Relaxed surfaces of NbSc2N3 (I4/mmm)

Miller indices refer to the conventional cell with roughly a = 3.2 Å, c = 13.6 Å. A slab's termination, or an adsorbate's site, needn't be the most stable one. Unless it was free, the lattice is the bulk crystal's, which may come from another functional.

A (001) slab (6 N, 2 Nb and 4 Sc atoms), relaxed in r2SCAN:
12
Lattice="3.1426 0 0 0 3.1426 0 0 0 26.0443" pbc="T T F"
Sc 0 0 7.511
N 1.571 1.571 7.476
N 0 0 9.658
Nb 1.571 1.571 9.681
Sc 0 0 11.907
N 1.571 1.571 11.887
Sc 1.571 1.571 14.138
N 0 0 14.158
Nb 0 0 16.363
N 1.571 1.571 16.386
Sc 1.571 1.571 18.533
N 0 0 18.569

A (110) slab (15 N, 5 Nb and 10 Sc atoms), relaxed in r2SCAN:
30
Lattice="4.4443 0 0 -2.2222 6.6857 0 0 0 23.7887" pbc="T T F"
N 2.222 0 7.422
N 0 2.163 7.427
N 2.222 4.523 7.427
Sc 2.222 2.217 7.466
Sc 0 4.469 7.466
Nb 0 0 7.671
Nb 2.222 0 9.646
N 2.222 2.209 9.633
N 0 4.476 9.633
N 0 0 9.718
Sc 0 2.246 9.681
Sc 2.222 4.439 9.681
Nb 0 0 11.894
N 2.222 0 11.894
N 0 2.225 11.894
Sc 2.222 2.229 11.894
Sc 0 4.456 11.894
N 2.222 4.461 11.894
N 0 0 14.071
Nb 2.222 0 14.143
Sc 0 2.246 14.108
Sc 2.222 4.439 14.108
N 2.222 2.209 14.156
N 0 4.476 14.156
Nb 0 0 16.118
Sc 2.222 2.217 16.322
Sc 0 4.469 16.322
N 2.222 0 16.367
N 0 2.163 16.362
N 2.222 4.523 16.362
